Relaxed structures from a DFT study of a recoiling Ge atom in SiGe (F-43m); bonded to 4 Si, 144-atom cell at 0 K, 52° from pointing at a bonded neighbour, on a line that passes 1.8 Å from the Si atom 4.2 Å ahead

They can include metastable forms, forms that only their symmetry keeps from distorting, and reference structures, such as a clean host or a free molecule. Many lattices were held, and may come from another functional. Learned potentials proposed many of the starting structures, and made any amorphous part.

The perfect crystal (SiGe), relaxed in r2SCAN with the lattice free:
{"group": "F-43m", "cell": {"a": 5.553}, "sites": [["Ge", "4d", 0.25, 0.25, 0.75], ["Si", "4a", 0, 0, 0]]}

A supercell (72 Ge and 72 Si atoms), relaxed in r2SCAN:
144
Lattice="11.1062 -8.3296 -8.3296 11.1062 -8.3296 8.3296 -11.1062 -8.3296 8.3296" pbc="T T T"
Si 8.33 -8.33 -5.553
Ge 6.941 -9.718 -4.165
Ge 12.494 -9.718 -4.165
Si 8.33 -11.106 -2.777
Si 13.883 -11.106 -2.777
Si 5.553 -8.33 -2.777
Si 11.106 -8.33 -2.777
Ge 6.941 -12.494 -1.388
Ge 12.494 -12.494 -1.388
Ge 4.165 -9.718 -1.388
Ge 9.718 -9.718 -1.388
Ge 6.941 -6.941 -1.388
Ge 4.165 -4.165 -1.388
Si 2.777 -13.883 0
Si 8.33 -13.883 0
Si 13.883 -13.883 0
Si 0 -11.106 0
Si 5.553 -11.106 0
Si 11.106 -11.106 0
Si 2.777 -8.33 0
Si 8.33 -8.33 0
Si 0 -5.553 0
Si 5.553 -5.553 0
Si 2.777 -2.777 0
Si 0 0 0
Ge 1.388 -15.271 1.388
Ge 6.941 -15.271 1.388
Ge 12.494 -15.271 1.388
Ge 18.048 -15.271 1.388
Ge -1.388 -12.494 1.388
Ge 4.165 -12.494 1.388
Ge 9.718 -12.494 1.388
Ge 15.271 -12.494 1.388
Ge 1.388 -9.718 1.388
Ge 6.941 -9.718 1.388
Ge 12.494 -9.718 1.388
Ge -1.388 -6.941 1.388
Ge 4.165 -6.941 1.388
Ge 1.388 -4.165 1.388
Ge -1.388 -1.388 1.388
Si 2.777 -16.659 2.777
Si 8.33 -16.659 2.777
Si 13.883 -16.659 2.777
Si 0 -13.883 2.777
Si 5.553 -13.883 2.777
Si 11.106 -13.883 2.777
Si 16.659 -13.883 2.777
Si -2.777 -11.106 2.777
Si 2.777 -11.106 2.777
Si 8.33 -11.106 2.777
Si 13.883 -11.106 2.777
Si 0 -8.33 2.777
Si 5.553 -8.33 2.777
Si 11.106 -8.33 2.777
Si -2.777 -5.553 2.777
Si 2.777 -5.553 2.777
Si 0 -2.777 2.777
Ge 6.941 -18.048 4.165
Ge 12.494 -18.048 4.165
Ge -1.388 -15.271 4.165
Ge 4.165 -15.271 4.165
Ge 9.718 -15.271 4.165
Ge 15.271 -15.271 4.165
Ge -4.165 -12.494 4.165
Ge 1.388 -12.494 4.165
Ge 6.941 -12.494 4.165
Ge 12.494 -12.494 4.165
Ge -1.388 -9.718 4.165
Ge 4.165 -9.718 4.165
Ge 9.718 -9.718 4.165
Ge -4.165 -6.941 4.165
Ge 1.388 -6.941 4.165
Ge 6.941 -6.941 4.165
Ge -1.388 -4.165 4.165
Ge 4.165 -4.165 4.165
Si 8.33 -19.436 5.553
Si 13.883 -19.436 5.553
Si 5.553 -16.659 5.553
Si 11.106 -16.659 5.553
Si -2.777 -13.883 5.553
Si 2.777 -13.883 5.553
Si 8.33 -13.883 5.553
Si 13.883 -13.883 5.553
Si -5.553 -11.106 5.553
Si 0 -11.106 5.553
Si 5.553 -11.106 5.553
Si 11.106 -11.106 5.553
Si -2.777 -8.33 5.553
Si 2.777 -8.33 5.553
Si 8.33 -8.33 5.553
Si -5.553 -5.553 5.553
Si 0 -5.553 5.553
Si 5.553 -5.553 5.553
Ge 6.941 -20.824 6.941
Ge 12.494 -20.824 6.941
Ge 4.165 -18.048 6.941
Ge 9.718 -18.048 6.941
Ge 1.388 -15.271 6.941
Ge 6.941 -15.271 6.941
Ge 12.494 -15.271 6.941
Ge -1.388 -12.494 6.941
Ge 4.165 -12.494 6.941
Ge 9.718 -12.494 6.941
Ge -4.165 -9.718 6.941
Ge 1.388 -9.718 6.941
Ge 6.941 -9.718 6.941
Ge 12.494 -9.718 6.941
Ge -6.941 -6.941 6.941
Ge -1.388 -6.941 6.941
Ge 4.165 -6.941 6.941
Si 8.33 -22.212 8.33
Si 5.553 -19.436 8.33
Si 2.777 -16.659 8.33
Si 8.33 -16.659 8.33
Si 0 -13.883 8.33
Si 5.553 -13.883 8.33
Si -2.777 -11.106 8.33
Si 2.777 -11.106 8.33
Si 8.33 -11.106 8.33
Si -5.553 -8.33 8.33
Si 0 -8.33 8.33
Si 5.553 -8.33 8.33
Ge 6.941 -18.048 9.718
Ge -1.388 -15.271 9.718
Ge 4.165 -15.271 9.718
Ge -4.165 -12.494 9.718
Ge 1.388 -12.494 9.718
Ge 6.941 -12.494 9.718
Ge -6.941 -9.718 9.718
Ge -1.388 -9.718 9.718
Ge 4.165 -9.718 9.718
Si 5.553 -16.659 11.106
Si -2.777 -13.883 11.106
Si 2.777 -13.883 11.106
Si -5.553 -11.106 11.106
Si 0 -11.106 11.106
Si 5.553 -11.106 11.106
Ge 4.165 -18.048 12.494
Ge 1.388 -15.271 12.494
Ge -1.388 -12.494 12.494
Ge 4.165 -12.494 12.494
Si 2.777 -16.659 13.883
Si 0 -13.883 13.883
Ge -1.388 -15.271 15.271

A supercell after a recoil (72 Ge and 72 Si atoms), relaxed in r2SCAN:
144
Lattice="11.1062 -8.3296 -8.3296 11.1062 -8.3296 8.3296 -11.1062 -8.3296 8.3296" pbc="T T T"
Ge 9.842 -9.726 -6.92
Si 8.441 -8.332 -5.559
Si 11.242 -11.101 -5.515
Ge 7.057 -9.726 -4.171
Ge 9.841 -12.494 -4.149
Ge 15.38 -12.502 -4.149
Ge 12.667 -9.736 -4.109
Si 11.249 -13.859 -2.752
Si 8.446 -11.104 -2.77
Si 5.679 -8.322 -2.789
Si 14.136 -11.058 -2.675
Ge 9.846 -15.267 -1.388
Ge 7.059 -12.5 -1.387
Ge 12.682 -12.483 -1.373
Ge 4.343 -9.735 -1.38
Ge 9.844 -9.725 -1.38
Ge 7.057 -6.942 -1.383
Ge 4.268 -4.147 -1.385
Si 0.069 -16.644 -0.003
Si 11.237 -16.647 0.001
Si 2.897 -13.924 0.027
Si 8.449 -13.889 0
Si 14.11 -13.809 0.046
Si 5.682 -11.14 0.032
Si 11.253 -11.111 -0.005
Si 8.446 -8.337 -0.002
Si 0.05 -5.545 0.033
Si 5.672 -5.534 -0.008
Si 2.861 -2.773 0.003
Si -0.011 -11.192 0.076
Si 2.929 -8.276 0.063
Ge 15.691 -12.362 1.243
Ge 1.466 -15.284 1.4
Ge 7.042 -15.273 1.375
Ge 18.137 -15.275 1.405
Ge 12.647 -15.233 1.357
Ge -1.447 -12.559 1.446
Ge 4.271 -12.512 1.401
Ge 9.839 -12.487 1.377
Ge 7.059 -9.721 1.391
Ge 12.682 -9.746 1.366
Ge -1.346 -6.973 1.384
Ge 1.48 -4.166 1.397
Ge 1.47 -9.732 1.483
Ge 4.324 -6.883 1.451
Si 14.111 -11.161 2.694
Si -2.843 -11.055 2.702
Si 2.88 -16.662 2.785
Si 8.412 -16.676 2.759
Si 14.005 -16.644 2.752
Si 0.07 -13.891 2.778
Si 5.665 -13.894 2.782
Si 11.246 -13.866 2.754
Si 16.726 -13.889 2.774
Si 2.893 -11.141 2.811
Si 8.448 -11.11 2.777
Si 0.047 -8.317 2.806
Si 5.672 -8.35 2.79
Si -2.671 -5.548 2.796
Si 2.863 -5.534 2.797
Ge 12.576 -18.054 4.076
Ge 9.757 -15.201 4.093
Ge 12.648 -12.472 4.12
Ge -1.361 -9.751 4.129
Ge 9.764 -20.826 4.192
Ge 7.032 -18.042 4.17
Ge -1.28 -15.292 4.183
Ge 4.271 -15.272 4.161
Ge 15.378 -15.285 4.176
Ge -4.081 -12.518 4.162
Ge 1.464 -12.512 4.174
Ge 7.037 -12.482 4.159
Ge 4.266 -9.719 4.18
Ge 9.845 -9.723 4.157
Ge 7.051 -6.953 4.162
Ge -4.054 -6.946 4.176
Ge 1.484 -6.944 4.173
Si 14.033 -19.508 5.492
Si 11.107 -16.608 5.503
Si 14.006 -13.861 5.531
Si -5.448 -11.103 5.546
Si 0.067 -11.11 5.532
Si 11.238 -11.112 5.534
Si 8.439 -8.339 5.543
Si 5.676 -5.563 5.548
Si 8.284 -19.518 5.6
Si 0.135 -16.674 5.563
Si 5.625 -16.678 5.57
Si -2.669 -13.882 5.55
Si 2.878 -13.898 5.55
Si 8.41 -13.864 5.563
Si 5.656 -11.107 5.565
Si -2.664 -8.327 5.559
Si 2.872 -8.332 5.561
Si -5.431 -5.57 5.569
Ge 12.576 -20.93 6.946
Ge 7.036 -15.28 6.932
Ge 12.58 -15.186 6.943
Ge -1.269 -12.519 6.943
Ge 4.263 -12.504 6.94
Ge 9.828 -12.485 6.925
Ge -4.051 -9.726 6.94
Ge 1.471 -9.728 6.923
Ge 7.053 -9.719 6.946
Ge 12.58 -9.707 6.945
Ge -6.835 -6.963 6.933
Ge 4.266 -6.935 6.931
Ge 9.745 -23.571 6.968
Si 4.563 -18.156 7.039
Ge 9.655 -18.067 6.958
Ge 12.54 -18.071 6.956
Ge 1.564 -15.334 6.957
Ge 6.675 -20.657 7.075
Si 8.261 -22.142 8.27
Si 3.033 -16.774 8.275
Si 0.136 -13.926 8.317
Si 5.651 -13.894 8.333
Si -2.657 -11.114 8.324
Si 2.862 -11.117 8.319
Si 8.448 -11.104 8.335
Si -5.448 -8.345 8.328
Si 5.656 -8.326 8.322
Si 8.283 -16.712 8.409
Ge 6.681 -18.186 9.552
Ge -1.261 -15.291 9.716
Ge 4.276 -15.3 9.724
Ge -4.048 -12.488 9.722
Ge 1.48 -12.509 9.716
Ge 7.056 -12.504 9.707
Ge -6.844 -9.724 9.72
Ge -1.28 -9.705 9.703
Ge 4.267 -9.731 9.695
Si 0.144 -16.693 11.078
Si 5.678 -16.664 11.118
Si -2.669 -13.905 11.096
Si 2.864 -13.912 11.082
Si -5.454 -11.112 11.108
Si 0.05 -11.142 11.093
Si 5.672 -11.103 11.084
Ge 4.325 -12.565 12.431
Ge 4.264 -18.049 12.484
Ge 1.486 -15.289 12.493
Si 2.875 -16.676 13.88
Si 0.046 -13.923 13.862

A supercell after a recoil (72 Ge and 72 Si atoms), relaxed in r2SCAN:
144
Lattice="11.1062 -8.3296 -8.3296 11.1062 -8.3296 8.3296 -11.1062 -8.3296 8.3296" pbc="T T T"
Si 8.443 -8.33 -5.558
Ge 15.387 -12.488 -4.163
Ge 7.052 -9.717 -4.17
Ge 12.611 -9.717 -4.167
Si 11.224 -13.874 -2.782
Si 8.44 -11.105 -2.78
Si 14.014 -11.082 -2.766
Si 5.664 -8.33 -2.782
Ge 7.052 -12.493 -1.39
Ge 12.616 -12.486 -1.393
Ge 4.278 -9.719 -1.393
Ge 9.831 -9.718 -1.392
Ge 7.054 -6.943 -1.394
Ge 4.278 -4.165 -1.398
Si 2.888 -13.883 -0.007
Si 8.443 -13.882 -0.004
Si 13.991 -13.889 -0.004
Si 0.113 -11.106 -0.005
Si 5.663 -11.108 -0.003
Si 11.22 -11.107 -0.005
Si 2.892 -8.328 -0.003
Si 8.441 -8.331 -0.006
Si 0.117 -5.55 -0.003
Si 5.665 -5.554 -0.007
Si 2.892 -2.777 -0.007
Ge 1.501 -15.273 1.38
Ge 7.055 -15.272 1.383
Ge 12.603 -15.278 1.382
Ge 18.161 -15.272 1.382
Ge -1.275 -12.494 1.384
Ge 4.275 -12.497 1.386
Ge 9.832 -12.495 1.384
Ge 15.365 -12.512 1.401
Ge 1.502 -9.717 1.383
Ge 7.053 -9.72 1.382
Ge 12.614 -9.719 1.375
Ge -1.271 -6.937 1.383
Ge 4.279 -6.938 1.387
Ge 1.506 -4.163 1.385
Ge -1.274 -1.387 1.382
Si 2.889 -16.658 2.77
Si 8.437 -16.66 2.778
Si 13.996 -16.661 2.771
Si 0.112 -13.886 2.769
Si 5.666 -13.884 2.772
Si 11.217 -13.887 2.77
Si 16.774 -13.886 2.774
Si -2.66 -11.106 2.775
Si 2.887 -11.107 2.772
Si 8.442 -11.107 2.771
Si 13.988 -11.109 2.775
Si 0.113 -8.329 2.772
Si 5.664 -8.334 2.77
Si -2.665 -5.553 2.771
Si 2.891 -5.549 2.777
Si 0.115 -2.775 2.773
Ge 7.045 -18.048 4.166
Ge 12.606 -18.05 4.158
Ge -1.275 -15.272 4.16
Ge 4.274 -15.27 4.16
Ge 9.83 -15.272 4.162
Ge 15.382 -15.271 4.161
Ge -4.052 -12.494 4.16
Ge 1.498 -12.495 4.158
Ge 7.054 -12.495 4.16
Ge 12.601 -12.497 4.162
Ge -1.273 -9.717 4.163
Ge 4.275 -9.721 4.161
Ge 9.834 -9.719 4.157
Ge -4.053 -6.938 4.165
Ge 1.501 -6.939 4.16
Ge 7.053 -6.947 4.155
Ge -1.279 -4.162 4.159
Si 8.45 -19.436 5.538
Si 13.994 -19.437 5.548
Si 0.113 -16.66 5.548
Si 11.22 -16.66 5.549
Si -2.664 -13.883 5.548
Si 2.886 -13.882 5.546
Si 8.437 -13.889 5.55
Si 13.994 -13.883 5.547
Si -5.438 -11.105 5.548
Si 0.115 -11.105 5.55
Si 5.668 -11.106 5.548
Si -2.661 -8.327 5.549
Si 2.889 -8.329 5.548
Si 8.445 -8.33 5.545
Si 5.668 -5.559 5.542
Si 5.64 -16.673 5.562
Si 11.215 -11.11 5.55
Si -5.44 -5.552 5.552
Ge 7.074 -20.841 6.913
Ge 12.604 -20.825 6.934
Si 4.257 -18.023 6.914
Ge 9.83 -18.047 6.938
Ge 1.503 -15.274 6.936
Ge 7.045 -15.279 6.937
Ge 12.608 -15.272 6.938
Ge -1.273 -12.496 6.936
Ge 4.279 -12.496 6.93
Ge 9.828 -12.498 6.938
Ge -4.049 -9.716 6.937
Ge 1.503 -9.718 6.939
Ge 7.057 -9.718 6.936
Ge 12.607 -9.72 6.935
Ge -6.83 -6.943 6.935
Ge -1.271 -6.937 6.937
Ge 4.279 -6.942 6.936
Si 8.446 -22.215 8.324
Ge 5.646 -19.414 8.303
Si 2.906 -16.674 8.302
Si 8.447 -16.653 8.325
Si 0.115 -13.886 8.324
Si 5.665 -13.882 8.323
Si -2.664 -11.109 8.324
Si 2.893 -11.108 8.322
Si 8.442 -11.108 8.326
Si -10.993 -8.332 8.322
Si -5.441 -8.33 8.325
Si 0.108 -8.332 8.325
Si 5.666 -8.331 8.324
Ge 7.071 -18.025 9.731
Ge -1.276 -15.273 9.71
Ge 4.278 -15.275 9.707
Ge -4.054 -12.496 9.71
Ge 1.506 -12.496 9.709
Ge 7.052 -12.494 9.713
Ge -6.827 -9.719 9.714
Ge -1.281 -9.718 9.714
Ge 4.279 -9.72 9.713
Si 0.117 -16.661 11.095
Si 5.665 -16.653 11.107
Si -2.665 -13.885 11.097
Si 2.891 -13.886 11.098
Si -5.439 -11.108 11.101
Si 0.116 -11.106 11.093
Si 5.666 -11.107 11.102
Ge 4.278 -18.053 12.488
Ge 1.501 -15.272 12.486
Ge -1.271 -12.495 12.477
Ge 4.279 -12.497 12.49
Si 2.889 -16.662 13.875
Si 0.111 -13.883 13.873
Ge -1.273 -15.273 15.265
